Relaxed point defects in HgCd3S4 (P-43m)

Each is one defect in a periodic cell, named by the atoms that it adds and removes. Nearby atoms may have rearranged, and its site needn't be the most stable one. Unless it was free, the lattice is the bulk crystal's, which may come from another functional.

One interstitial Be atom (BeCd18Hg6S24), relaxed in r2SCAN+rVV10:
49
Lattice="-5.8607 -5.8607 5.8607 -5.8607 5.8607 5.8607 -5.8607 0 -11.7214" pbc="T T T"
S -7.45 1.376 -7.362
Cd -8.736 -3.124 -5.907
Hg -5.944 -0.075 -5.9
Cd -8.959 2.833 -5.947
Hg -11.613 -0.211 -5.777
S -10.313 -4.416 -4.409
S -7.428 -1.536 -4.375
S -4.486 1.416 -4.411
S -10.269 1.404 -4.34
S -13.19 4.321 -4.312
Cd -6.018 2.952 -3.109
Cd -11.888 -3.037 -3.006
Cd -2.988 -0.028 -2.937
Cd -11.805 2.748 -2.856
Cd -8.939 -0.123 -2.842
Cd -5.902 -2.731 -2.746
S -7.495 -4.319 -1.574
S -10.64 -1.475 -1.456
S -13.227 1.116 -1.476
S -7.47 1.519 -1.534
S -10.29 4.338 -1.533
S -4.451 -1.255 -1.261
Be -12.159 -0.386 -0.375
Cd -9.025 -2.902 -0.058
Hg -0.095 -0.029 0.005
Cd -8.686 3.132 0.001
Hg -6.036 0.169 0.1
Hg -10.884 0.899 0.899
S -13.253 -1.46 1.139
S -7.499 -1.474 1.431
S -7.198 4.623 1.42
S -4.467 1.533 1.544
S -9.437 2.353 2.339
Cd -14.67 -0.083 2.787
Cd -5.977 -2.94 2.876
Cd -3.039 -0.075 2.882
Cd -6.032 2.96 2.942
Cd -8.689 0.005 3.103
S -10.392 -1.467 4.26
S -7.411 -4.383 4.381
S -4.37 -1.64 4.366
S -4.501 4.383 4.361
S -7.174 1.405 4.588
Hg -11.698 0.206 5.705
Cd -8.968 -2.953 5.768
Cd -8.756 2.982 5.795
S -7.471 -1.558 7.26
S -10.266 1.578 7.272
Cd -8.958 -0.063 8.663

One interstitial Be atom (BeCd18Hg6S24, charge +1, atomic moments summing to 0.7 μB), relaxed in r2SCAN+rVV10:
49
Lattice="-5.8607 -5.8607 5.8607 -5.8607 5.8607 5.8607 -5.8607 0 -11.7214" pbc="T T T"
S -7.427 1.406 -7.337
Cd -8.778 -3.091 -5.885
Hg -5.935 -0.072 -5.888
Cd -8.943 2.846 -5.929
Hg -11.636 -0.168 -5.82
S -10.322 -4.414 -4.405
S -7.439 -1.523 -4.378
S -10.282 1.425 -4.356
S -4.476 1.417 -4.413
S -13.198 4.331 -4.295
Cd -5.976 2.934 -3.082
Cd -11.889 -3.036 -3.019
Cd -8.933 -0.084 -2.875
Cd -2.976 0.008 -2.924
Cd -11.788 2.781 -2.869
Cd -5.961 -2.706 -2.714
S -7.488 -4.337 -1.541
S -7.439 1.498 -1.538
S -10.285 4.345 -1.525
S -10.63 -1.442 -1.43
S -13.19 1.142 -1.427
S -4.414 -1.306 -1.304
Be -12.302 -0.535 -0.525
Cd -8.629 3.154 -0.054
Cd -9 -2.913 -0.034
Hg -0.126 -0.028 0.005
Hg -5.981 0.141 0.083
Hg -10.97 0.79 0.792
S -13.204 -1.416 1.166
S -7.476 -1.466 1.418
S -4.442 1.52 1.531
S -7.226 4.575 1.473
S -9.607 2.198 2.167
Cd -14.693 -0.05 2.816
Cd -5.973 -2.926 2.886
Cd -3.018 -0.052 2.91
Cd -5.953 2.961 2.949
Cd -8.656 -0.041 3.129
S -10.39 -1.46 4.286
S -7.405 -4.36 4.395
S -4.374 -1.612 4.367
S -4.468 4.409 4.392
S -7.211 1.456 4.545
Cd -8.946 -2.929 5.793
Hg -11.714 0.169 5.755
Cd -8.764 2.974 5.842
S -7.446 -1.514 7.277
S -10.277 1.564 7.298
Cd -8.952 -0.05 8.675

One interstitial Be atom (BeCd36Hg12S48, charge +2), relaxed in r2SCAN+rVV10:
97
Lattice="5.8607 11.7214 5.8607 5.8607 5.8607 -11.7214 -5.8607 11.7214 -5.8607" pbc="T T T"
Cd 2.91 17.278 -14.63
S 4.377 24.964 -13.195
S 1.396 16.044 -13.128
Cd 2.924 8.805 -11.684
Hg 5.84 11.78 -11.656
Cd 2.926 14.595 -11.738
Hg -0.06 17.634 -11.71
Cd 2.89 20.528 -11.692
Hg 5.787 23.491 -11.692
S 1.497 13.154 -10.25
S -1.477 16.087 -10.258
S 4.343 16.097 -10.267
S 4.406 10.243 -10.239
S 1.472 19.031 -10.233
S 4.369 21.958 -10.245
Cd 0.006 14.619 -8.858
Cd 2.908 5.873 -8.776
Cd 0.013 8.801 -8.791
Cd 5.858 8.829 -8.76
Cd 2.946 11.704 -8.782
Cd 8.772 11.774 -8.751
Cd 5.859 14.681 -8.792
Cd 2.928 17.566 -8.774
Cd 5.817 20.526 -8.753
Cd 2.893 23.397 -8.765
Cd 5.851 26.312 -8.78
S 4.385 7.349 -7.358
S -1.44 13.149 -7.396
S 4.397 13.205 -7.365
S 7.363 16.126 -7.357
S 1.481 10.247 -7.34
S 7.314 10.292 -7.298
S 1.472 16.034 -7.347
S 4.375 19.019 -7.314
S 1.461 21.907 -7.31
S 7.348 21.944 -7.338
S 4.364 24.876 -7.339
Cd -2.94 14.674 -6.141
Hg 0.223 17.77 -6.093
Hg 0.007 5.87 -5.875
Cd 2.931 8.802 -5.878
Hg 0.01 11.714 -5.873
Cd 2.971 14.636 -5.861
Hg 5.876 23.438 -5.88
Cd 2.939 26.361 -5.881
Hg 5.817 11.793 -5.81
Cd 8.766 14.671 -5.832
Hg 5.895 17.559 -5.849
Cd 2.93 20.475 -5.823
S 1.5 7.331 -4.414
S -1.432 10.178 -4.43
S 4.401 10.217 -4.394
S 1.533 13.143 -4.418
S 7.344 13.201 -4.356
S 4.398 16.09 -4.389
S 7.337 19.052 -4.382
S 4.404 21.941 -4.407
S 10.258 16.11 -4.344
S 1.447 19.025 -4.334
S -4.132 13.333 -4.238
S -1.629 15.865 -4.225
Be -2.597 14.313 -3.258
Cd 2.922 5.837 -2.979
Cd 2.949 23.425 -2.998
Cd 0.005 8.72 -2.947
Cd 5.838 8.768 -2.921
Cd 2.977 11.688 -2.935
Cd 0.279 14.669 -2.917
Cd 5.86 14.652 -2.907
Cd 2.975 17.562 -2.931
Cd -0.021 20.549 -2.94
S -1.624 13.33 -1.717
S 1.41 4.458 -1.508
S -1.479 7.31 -1.491
S 4.334 7.308 -1.467
S 1.472 10.222 -1.522
S 4.384 13.178 -1.478
S 7.341 16.101 -1.471
S 4.405 19.054 -1.498
S 1.531 21.956 -1.49
S 1.504 16.182 -1.41
Cd 2.943 8.821 0.014
Hg 5.882 11.719 -0.02
Cd 2.968 14.665 -0.025
Cd 2.938 20.449 -0.007
Hg 0.231 11.495 0.214
S 1.493 7.367 1.482
S 4.375 10.289 1.48
S 7.345 13.188 1.459
S 1.457 13.255 1.458
S 4.4 16.108 1.456
S 1.479 19.04 1.48
Cd 2.934 11.795 2.929
Cd 5.889 14.666 2.88
Cd 2.932 17.547 2.917
S 4.412 13.254 4.392
Hg 5.647 11.481 5.619

One interstitial B atom (BCd18Hg6S24, charge +3), relaxed in r2SCAN+rVV10:
49
Lattice="-5.8607 -5.8607 5.8607 -5.8607 5.8607 5.8607 -5.8607 0 -11.7214" pbc="T T T"
S -7.331 -1.444 -10.189
S -7.436 1.444 -7.341
Hg -5.619 0.299 -6.167
Cd -8.798 -2.923 -6.097
Hg -11.716 -0.046 -5.865
Cd -8.857 2.93 -5.884
S -10.279 1.487 -4.43
S -4.444 1.433 -4.324
S -9.927 -4.101 -4.077
S -7.64 -1.823 -4.065
Cd -11.963 -2.921 -2.978
Cd -11.703 2.924 -2.977
B -8.792 -2.959 -2.934
Cd -2.928 0.027 -2.893
Cd -8.789 0.2 -2.936
Cd -5.879 2.928 -2.885
S -7.659 -4.102 -1.791
S -9.94 -1.823 -1.805
S -13.143 1.436 -1.537
S -4.309 -1.444 -1.404
S -7.306 1.488 -1.435
S -10.292 4.299 -1.405
Hg -5.867 -0.042 -0.002
Cd -8.726 2.928 0.021
Cd -8.791 -2.93 0.229
Hg -11.97 0.304 0.313
S -13.157 -1.561 1.408
S -4.433 1.506 1.429
S -7.317 -1.441 1.517
S -10.148 1.449 1.485
S -7.364 4.412 1.514
Cd -5.867 -2.918 2.927
Cd -14.659 -0.27 2.93
Cd -3.021 0.029 2.854
Cd -5.865 2.901 2.932
Cd -8.703 0.027 3.002
Cd -11.482 2.943 2.984
S -10.248 -1.447 4.33
S -4.411 -1.441 4.333
S -7.33 -4.337 4.39
S -7.296 1.503 4.433
Hg -6.145 5.578 5.577
Cd -8.839 -2.941 5.835
Cd -8.742 2.919 5.892
Hg -11.434 -0.287 6.146
S -7.412 -1.442 7.268
S -10.255 1.523 7.335
Cd -8.796 0.027 8.754
S -10.223 -1.45 10.206

One interstitial B atom (BCd18Hg6S24, charge +1), loosely relaxed in r2SCAN+rVV10:
49
Lattice="-5.8607 -5.8607 5.8607 -5.8607 5.8607 5.8607 -5.8607 0 -11.7214" pbc="T T T"
S -7.327 1.474 -7.446
Cd -8.878 -2.837 -6.25
Hg -5.668 0.257 -6.107
Cd -8.744 2.842 -5.87
Hg -11.752 0.026 -5.761
S -13.16 -1.572 -4.418
S -10.141 1.375 -4.39
S -13.094 4.394 -4.362
S -9.903 -4.137 -4.117
S -7.599 -1.832 -4.111
B -8.101 -3.634 -3.618
Cd -2.859 0.032 -2.984
Cd -11.662 2.787 -3.007
Cd -5.869 2.813 -2.987
Cd -11.574 -2.725 -2.773
Cd -8.993 -0.199 -2.72
S -7.617 -4.128 -1.816
S -7.346 1.385 -1.555
S -13.246 1.474 -1.632
S -15.996 -1.534 -1.545
S -4.245 -1.308 -1.356
S -10.376 4.19 -1.31
S -10.656 -1.121 -1.114
Cd -9.001 -2.71 -0.176
Hg -5.968 0.027 0.047
Cd -8.689 2.802 0.006
Hg -12.634 0.911 0.918
S -10.166 -4.395 1.424
S -7.353 -1.573 1.399
S -4.376 1.487 1.403
S -7.298 4.384 1.434
S -13.213 -1.626 1.494
S -10.083 1.453 1.543
Cd -5.823 -2.947 2.815
Cd -2.926 0.018 2.83
Cd -8.662 -0.049 2.913
Cd -5.828 2.882 2.904
Cd -14.744 -0.418 3.029
Cd -11.32 2.994 3.048
S -4.511 -1.339 4.241
S -7.225 -4.381 4.342
S -10.173 -1.583 4.259
S -7.285 1.474 4.39
Hg -6.007 5.554 5.556
Cd -8.728 -2.991 5.814
Cd -8.698 2.946 5.847
Hg -11.395 -0.33 5.978
S -10.222 1.469 7.223
Cd -8.738 -0.03 8.673

One interstitial B atom (BCd18Hg6S24, charge +2, atomic moments summing to 0.6 μB), relaxed in r2SCAN+rVV10:
49
Lattice="-5.8607 -5.8607 5.8607 -5.8607 5.8607 5.8607 -5.8607 0 -11.7214" pbc="T T T"
S -7.334 -1.402 -10.19
S -7.445 1.446 -7.311
Hg -5.592 0.291 -6.176
Cd -8.79 -2.933 -6.089
Hg -11.722 -0.02 -5.82
Cd -8.819 2.959 -5.808
S -10.288 1.507 -4.395
S -4.456 1.442 -4.303
S -9.942 -4.133 -4.091
S -7.654 -1.818 -4.06
B -8.765 -3.013 -2.967
Cd -11.975 -2.946 -2.987
Cd -2.94 0.032 -2.871
Cd -8.836 0.182 -2.883
Cd -11.763 2.922 -2.943
Cd -5.956 2.95 -2.916
S -7.653 -4.125 -1.779
S -9.926 -1.896 -1.833
S -16.049 -1.462 -1.519
S -13.176 1.461 -1.517
S -4.347 -1.418 -1.387
S -7.34 1.508 -1.414
S -10.277 4.3 -1.418
Hg -11.502 -0.072 -0.16
Hg -5.911 -0.014 0.017
Cd -8.767 2.927 0.086
Cd -8.796 -2.93 0.233
S -13.129 -1.498 1.387
S -7.343 -1.431 1.547
S -10.19 1.481 1.513
S -4.447 1.516 1.455
S -7.356 4.446 1.517
Cd -5.876 -2.903 2.947
Cd -14.624 -0.289 2.902
Cd -3.037 0.034 2.887
Cd -8.742 0.095 2.989
Cd -11.497 2.944 2.978
Cd -5.884 2.924 2.951
S -10.246 -1.468 4.304
S -7.328 -4.338 4.413
S -4.433 -1.429 4.368
S -7.305 1.521 4.463
Hg -6.089 5.573 5.579
Cd -8.855 -2.937 5.841
Cd -8.76 2.959 5.904
Hg -11.43 -0.287 6.097
S -7.435 -1.44 7.287
S -10.293 1.541 7.315
Cd -8.794 0.091 8.763

One interstitial P atom (Cd18Hg6PS24, charge -3), loosely relaxed in r2SCAN+rVV10:
49
Lattice="-5.8607 -5.8607 5.8607 -5.8607 5.8607 5.8607 -5.8607 0 -11.7214" pbc="T T T"
Cd -8.751 -0.093 -8.637
S -10.307 -1.447 -7.165
S -7.466 1.625 -7.208
Hg -5.99 0.013 -5.906
Cd -8.565 -3.177 -5.841
Cd -8.715 3.367 -5.783
S -10.322 1.508 -4.527
S -7.345 -1.467 -4.355
S -10.433 -4.18 -4.294
S -7.9 3.394 -3.36
Cd -11.539 3.202 -3.132
Cd -8.662 0.31 -3.047
Cd -2.9 -0.052 -2.933
Cd -11.845 -2.809 -2.814
Cd -5.654 2.714 -2.731
Cd -14.554 0.08 -2.514
S -13.752 2.453 -2.409
S -9.949 -1.501 -1.646
S -4.261 -1.604 -1.456
S -10.265 4.617 -1.486
S -7.129 1.173 -1.201
Cd -8.755 2.934 -0.313
Hg -11.522 -0.259 -0.217
Cd -8.695 -3.001 -0.036
P -13.816 0.075 0.114
Hg -5.677 -0.303 0.196
S -1.413 -1.11 1.285
S -10.141 1.517 1.342
S -10.192 -4.43 1.432
S -7.419 4.343 1.359
S -7.374 -1.58 1.591
S -4.38 1.41 1.598
Cd -14.472 0.005 2.631
Cd -11.62 2.916 2.835
Cd -8.846 0.031 2.897
Cd -6.06 2.829 2.87
Cd -5.753 -2.923 3.013
S -7.454 -4.267 4.335
S -13.15 1.464 4.262
S -4.655 4.333 4.257
S -10.203 -1.468 4.444
S -7.477 1.464 4.449
Hg -5.714 -5.603 5.702
Hg -11.762 0.037 5.863
Hg -5.979 -0.031 5.926
Cd -8.823 -2.938 6.004
Cd -8.71 2.926 6.152
S -10.328 1.395 7.362
S -7.498 -1.379 7.481

One interstitial P atom (Cd18Hg6PS24, charge -1), loosely relaxed in r2SCAN+rVV10:
49
Lattice="-5.8607 -5.8607 5.8607 -5.8607 5.8607 5.8607 -5.8607 0 -11.7214" pbc="T T T"
Cd -8.741 0.034 -8.811
S -7.387 1.566 -7.349
Cd -9.045 3.03 -6.142
Cd -8.793 -2.889 -5.948
Hg -11.688 -5.833 -5.837
Hg -5.961 0.082 -5.799
S -10.511 -4.054 -4.482
S -10.319 1.522 -4.488
S -7.41 -1.429 -4.395
S -7.685 3.324 -3.282
Cd -2.855 -0.028 -3.045
Cd -8.721 0.223 -2.975
Cd -11.744 2.949 -2.943
Cd -11.838 -2.677 -2.83
Cd -5.469 2.561 -2.59
S -7.325 -4.29 -1.576
S -4.316 -1.51 -1.598
S -10.404 4.594 -1.551
S -10.223 -1.288 -1.514
S -13.179 1.501 -1.473
S -7.167 1.141 -1.195
Cd -8.693 3.052 -0.477
Cd -8.78 -2.811 -0.137
Hg -5.645 -0.334 0.204
Hg -11.705 -0.145 0.332
P -13.795 -1.051 1.102
S -10.132 1.65 1.249
S -7.382 4.384 1.256
S -10.129 -4.377 1.366
S -1.49 -1.457 1.424
S -4.332 1.483 1.428
S -7.381 -1.547 1.549
Cd -5.979 2.896 2.714
Cd -8.821 0.137 2.772
Cd -11.682 2.939 2.763
Cd -14.901 0.358 2.859
Cd -5.872 -2.975 2.972
S -10.137 -1.373 4.35
S -4.405 -1.419 4.311
S -7.32 1.473 4.3
S -7.392 -4.4 4.368
Hg -11.746 0.037 5.745
Cd -8.747 -2.874 5.845
Hg -5.877 -0.017 5.85
Cd -8.739 2.928 5.781
S -10.301 1.565 7.226
S -7.448 -1.342 7.34
Cd -8.864 0.178 8.788
S -10.505 -1.352 9.971

One interstitial P atom (Cd18Hg6PS24, charge +1), relaxed in r2SCAN+rVV10:
49
Lattice="-5.8607 -5.8607 5.8607 -5.8607 5.8607 5.8607 -5.8607 0 -11.7214" pbc="T T T"
S -7.393 -1.547 -10.121
S -7.482 1.494 -7.244
Hg -5.88 0.028 -5.935
Cd -9.203 2.699 -5.848
Cd -9.048 -2.875 -5.615
S -7.27 -1.536 -4.47
S -10.573 -4.293 -4.243
S -10.425 1.312 -4.182
Cd -8.669 -0.063 -2.965
Cd -2.95 0.05 -2.984
Cd -5.825 -2.862 -2.898
Cd -11.935 2.754 -2.777
Cd -11.891 -2.708 -2.652
S -7.271 1.58 -1.638
S -9.982 -1.557 -1.492
S -4.373 -1.385 -1.473
S -10.352 4.288 -1.507
S -13.72 1.296 -1.35
P -12.843 -0.567 -0.582
Cd -8.577 3.131 -0.16
Cd -8.611 -3.044 -0.061
Hg -5.871 0.104 -0.056
Hg -0.097 -0.021 0.086
Hg -11.014 0.487 0.448
S -13.62 -1.42 1.298
S -10.242 -4.364 1.363
S -7.266 -1.477 1.402
S -7.253 4.531 1.435
S -4.436 1.5 1.5
S -9.675 1.861 1.795
Cd -11.753 -2.837 2.662
Cd -2.984 0.015 2.945
Cd -5.986 2.917 2.897
Cd -5.887 -2.929 2.953
Cd -8.565 -0.106 3.036
Cd -14.926 0.109 2.954
S -10.251 -1.53 4.228
S -13.145 1.366 4.208
S -7.356 -4.399 4.383
S -4.42 -1.481 4.415
S -4.571 4.352 4.423
S -7.29 1.479 4.498
Hg -11.626 -0.015 5.703
Cd -8.86 -2.985 5.812
Cd -8.799 2.987 5.838
Hg -5.943 -0.131 5.93
S -10.351 1.56 7.221
S -7.497 -1.514 7.362
Cd -9.16 -0.112 8.606

One interstitial P atom (Cd18Hg6PS24, charge +3), loosely relaxed in r2SCAN+rVV10:
49
Lattice="-5.8607 -5.8607 5.8607 -5.8607 5.8607 5.8607 -5.8607 0 -11.7214" pbc="T T T"
S -7.424 1.44 -7.448
Hg -5.667 0.196 -6.133
Cd -8.695 -2.809 -5.884
Cd -8.88 2.836 -5.944
S -7.136 -1.354 -4.613
S -10.227 1.433 -4.372
S -10.056 -4.25 -4.175
Cd -12.226 -2.823 -3.122
Cd -8.65 -0.07 -3.121
Cd -5.869 -2.817 -3.049
Cd -11.724 2.863 -2.971
Cd -2.951 -0.031 -2.909
Cd -5.885 2.807 -2.919
P -9.669 -3.848 -2.125
S -7.614 -4.246 -1.721
S -10.058 -1.792 -1.741
S -4.402 -1.52 -1.495
S -7.398 1.403 -1.518
S -13.272 1.467 -1.545
S -10.224 4.284 -1.536
Hg -5.758 0.078 -0.12
Cd -8.798 2.849 -0.033
Hg -11.945 0.346 0.173
Cd -8.69 -2.786 0.423
S -13.004 -1.674 1.203
S -4.396 1.519 1.441
S -10.208 -4.404 1.484
S -10.227 1.456 1.508
S -7.424 4.338 1.468
S -7.182 -1.294 1.555
Cd -14.503 -0.55 2.754
Cd -3.055 -0.045 2.869
Cd -5.888 2.908 2.902
Cd -5.89 -2.935 2.971
Cd -8.764 0.031 2.998
S -10.323 -1.47 4.281
S -7.364 -4.386 4.392
S -4.399 -1.518 4.393
S -7.342 1.527 4.398
Hg -6.199 5.517 5.612
Hg -5.769 0.09 5.75
Cd -8.865 -2.92 5.781
Cd -8.838 2.899 5.853
Hg -11.531 -0.324 6.103
S -7.477 -1.281 7.121
S -10.37 1.511 7.281
S -7.394 4.323 7.385
Cd -8.903 0.052 8.724
S -10.252 -1.466 10.213

One interstitial P atom (Cd18Hg6PS24, charge +5), relaxed in r2SCAN+rVV10:
49
Lattice="-5.8607 -5.8607 5.8607 -5.8607 5.8607 5.8607 -5.8607 0 -11.7214" pbc="T T T"
S -7.296 -1.44 -10.216
S -7.434 1.382 -7.321
Cd -8.792 -2.949 -6.266
Hg -5.553 0.284 -6.237
Cd -8.868 2.904 -5.9
S -10.292 1.45 -4.463
S -4.466 1.372 -4.328
S -9.975 -4.18 -4.126
S -7.586 -1.799 -4.112
Cd -12.146 -2.942 -2.993
Cd -11.707 2.909 -3.026
P -8.792 -2.983 -2.93
Cd -2.882 0.013 -2.905
Cd -8.787 0.338 -2.928
Cd -5.864 2.9 -2.872
S -10.002 -1.797 -1.751
S -7.607 -4.177 -1.733
S -13.115 1.393 -1.57
S -16.048 -1.466 -1.532
S -4.277 -1.439 -1.404
S -7.269 1.456 -1.411
S -10.281 4.236 -1.409
Hg -5.765 -0.018 0.022
Cd -8.678 2.912 0.039
Hg -11.987 0.327 0.319
Cd -8.802 -2.927 0.416
S -13.103 -1.608 1.355
S -4.383 1.528 1.432
S -7.264 -1.412 1.493
S -10.122 1.399 1.453
S -7.337 4.412 1.493
Cd -3.004 -0.001 2.811
Cd -5.853 -2.942 2.898
Cd -14.623 -0.463 2.907
Cd -5.839 2.908 2.908
Cd -8.668 0.005 3.011
Cd -11.312 2.907 2.985
S -10.232 -1.462 4.297
S -4.419 -1.432 4.308
S -7.309 -4.34 4.367
S -7.294 1.532 4.393
Hg -6.156 5.532 5.492
Cd -8.819 -2.948 5.795
Hg -5.886 -0.02 5.772
Cd -8.713 2.911 5.9
Hg -11.367 -0.336 6.153
S -7.396 -1.419 7.218
S -10.244 1.52 7.306
Cd -8.81 0.014 8.717

One interstitial P atom (Cd18Hg6PS24, charge -2, atomic moments summing to 0.6 μB), loosely relaxed in r2SCAN+rVV10:
49
Lattice="-5.8607 -5.8607 5.8607 -5.8607 5.8607 5.8607 -5.8607 0 -11.7214" pbc="T T T"
Cd -8.814 -0.014 -8.757
S -7.406 1.495 -7.315
Hg -11.633 -5.761 -5.889
Cd -8.841 -2.96 -5.92
Hg -11.82 -0.058 -5.76
Hg -6.014 -0.086 -5.841
Cd -8.736 3.011 -5.822
S -10.296 1.438 -4.468
S -10.483 -4.119 -4.358
S -7.424 -1.51 -4.342
S -7.861 3.543 -3.367
Cd -11.576 3.168 -3.13
Cd -2.878 -0.043 -3.009
Cd -8.816 0.079 -2.903
Cd -11.862 -2.729 -2.782
Cd -5.642 2.697 -2.846
Cd -14.673 0.048 -2.634
S -13.164 1.879 -1.739
S -10.313 4.692 -1.568
S -4.288 -1.526 -1.507
S -10.264 -1.359 -1.42
S -7.154 1.181 -1.333
Cd -8.653 3.081 -0.544
Cd -8.809 -2.964 -0.181
P -13.882 -0.408 0.147
Hg -5.76 -0.257 0.156
Hg -11.634 0.229 0.419
S -7.382 4.381 1.273
S -10.181 -4.458 1.36
S -1.526 -1.346 1.365
S -9.931 1.719 1.357
S -7.407 -1.628 1.49
S -4.403 1.454 1.481
Cd -14.557 0.145 2.607
Cd -8.787 -0.001 2.841
Cd -6.049 2.872 2.789
Cd -11.619 2.957 2.824
Cd -5.861 -2.982 2.947
S -13.122 1.492 4.248
S -4.673 4.306 4.274
S -7.411 -4.372 4.362
S -10.211 -1.449 4.352
S -4.484 -1.437 4.38
S -7.378 1.411 4.367
Hg -11.686 0.062 5.825
Cd -8.823 -2.926 5.878
Cd -8.752 2.874 5.896
S -7.531 -1.406 7.413
S -10.23 1.446 7.369

One interstitial P atom (Cd18Hg6PS24, atomic moments summing to 0.6 μB), relaxed in r2SCAN+rVV10:
49
Lattice="-5.8607 -5.8607 5.8607 -5.8607 5.8607 5.8607 -5.8607 0 -11.7214" pbc="T T T"
Cd -8.751 0.042 -8.81
S -7.367 1.564 -7.329
Cd -9.108 2.906 -6.116
Hg -11.703 -5.822 -5.876
Cd -8.793 -2.904 -5.945
Hg -5.965 0.048 -5.804
S -10.436 -4.145 -4.446
S -7.405 -1.453 -4.394
S -10.327 1.478 -4.44
S -7.701 3.549 -3.503
Cd -2.862 -0.011 -3.001
Cd -8.756 0.135 -2.965
Cd -11.76 2.975 -2.981
Cd -11.821 -2.731 -2.875
Cd -5.502 2.665 -2.684
S -7.326 -4.354 -1.578
S -4.35 -1.474 -1.573
S -10.187 -1.385 -1.518
S -13.179 1.535 -1.516
S -10.377 4.488 -1.485
S -7.236 1.312 -1.331
Cd -8.775 2.984 -0.221
Cd -8.742 -2.877 -0.092
Hg -5.741 -0.179 0.101
Hg -11.62 -0.102 0.152
P -13.769 -0.883 0.901
S -7.362 4.405 1.318
S -10.155 -4.399 1.373
S -1.488 -1.422 1.413
S -4.349 1.485 1.434
S -10.168 1.578 1.376
S -7.358 -1.506 1.5
Cd -8.768 0.088 2.85
Cd -5.95 2.91 2.754
Cd -11.707 2.957 2.824
Cd -5.853 -2.934 2.931
Cd -14.952 0.277 2.981
S -7.358 -4.365 4.35
S -4.389 -1.423 4.324
S -7.313 1.504 4.337
S -10.144 -1.396 4.377
Hg -11.724 0.028 5.777
Hg -5.891 -0.036 5.825
Cd -8.765 2.96 5.792
Cd -8.746 -2.902 5.858
S -10.286 1.553 7.234
S -7.424 -1.368 7.338
Cd -8.838 0.162 8.77
S -10.43 -1.378 10.02

One interstitial P atom (Cd18Hg6PS24, charge +2, atomic moments summing to 0.6 μB), loosely relaxed in r2SCAN+rVV10:
49
Lattice="-5.8607 -5.8607 5.8607 -5.8607 5.8607 5.8607 -5.8607 0 -11.7214" pbc="T T T"
S -7.444 -1.539 -10.093
S -7.49 1.523 -7.211
Hg -5.844 0.044 -5.979
Cd -9.132 2.822 -5.8
Cd -9.087 -2.861 -5.624
S -7.278 -1.517 -4.536
S -10.578 -4.33 -4.288
S -10.401 1.36 -4.23
Cd -8.574 0.05 -3.094
Cd -5.965 -2.923 -2.943
Cd -3.014 0.057 -2.936
Cd -11.97 -2.799 -2.786
Cd -11.837 2.851 -2.829
S -9.859 -1.72 -1.72
S -7.297 1.582 -1.568
S -4.439 -1.483 -1.535
S -10.291 4.322 -1.501
S -13.488 1.326 -1.192
P -12.927 -0.632 -0.619
Hg -10.384 -0.047 -0.075
Hg -5.835 0.035 -0.062
Cd -8.563 -3.094 0.048
Cd -8.653 3.079 -0.046
Hg -0.212 -0.054 0.061
S -13.446 -1.256 1.336
S -10.285 -4.339 1.393
S -7.336 -1.41 1.445
S -4.45 1.491 1.49
S -7.333 4.488 1.514
S -10.057 1.626 1.559
Cd -11.697 -2.845 2.817
Cd -5.941 2.929 2.919
Cd -5.962 -2.897 2.978
Cd -8.671 0.024 3.035
Cd -3.011 0.048 2.98
Cd -14.917 0.177 2.985
S -10.243 -1.466 4.31
S -13.144 1.336 4.309
S -7.419 -4.375 4.41
S -4.445 -1.474 4.412
S -4.555 4.4 4.447
S -7.336 1.541 4.485
Cd -8.861 -2.93 5.876
Hg -11.652 -0.066 5.857
Hg -5.959 -0.073 5.866
Cd -8.862 2.988 5.871
S -10.373 1.574 7.31
S -7.499 -1.404 7.38
Cd -9.098 -0.002 8.724

One interstitial P atom (Cd18Hg6PS24, charge +4, atomic moments summing to 0.6 μB), relaxed in r2SCAN+rVV10:
49
Lattice="-5.8607 -5.8607 5.8607 -5.8607 5.8607 5.8607 -5.8607 0 -11.7214" pbc="T T T"
S -7.301 -1.441 -10.213
S -7.43 1.392 -7.328
Cd -8.788 -2.96 -6.196
Hg -5.601 0.248 -6.169
Cd -8.854 2.912 -5.902
S -10.278 1.462 -4.455
S -4.438 1.385 -4.319
S -10.042 -4.251 -4.209
S -7.52 -1.735 -4.181
Cd -12.058 -2.959 -2.991
Cd -11.707 2.908 -3.009
P -8.783 -2.984 -2.939
Cd -2.881 0.006 -2.881
Cd -8.782 0.27 -2.937
Cd -5.855 2.907 -2.887
S -7.524 -4.249 -1.669
S -10.051 -1.732 -1.697
S -13.129 1.395 -1.573
S -16.053 -1.456 -1.526
S -4.297 -1.451 -1.41
S -7.277 1.466 -1.432
S -10.279 4.251 -1.415
Hg -5.803 -0.024 0.011
Cd -8.696 2.91 0.029
Cd -8.785 -2.951 0.322
Hg -11.938 0.259 0.255
S -13.124 -1.595 1.379
S -10.13 1.399 1.449
S -4.4 1.519 1.431
S -7.28 -1.438 1.492
S -7.346 4.414 1.489
Cd -3.008 0.003 2.823
Cd -5.85 -2.941 2.905
Cd -14.633 -0.379 2.916
Cd -5.843 2.926 2.911
Cd -8.674 0.004 2.997
Cd -11.375 2.899 2.973
S -10.238 -1.452 4.306
S -4.405 -1.449 4.317
S -7.309 -4.337 4.383
S -7.286 1.519 4.394
Hg -6.085 5.604 5.577
Cd -8.831 -2.938 5.806
Hg -5.865 -0.028 5.793
Cd -8.711 2.918 5.888
Hg -11.453 -0.26 6.087
S -7.381 -1.442 7.231
S -10.243 1.52 7.3
Cd -8.807 0.005 8.701
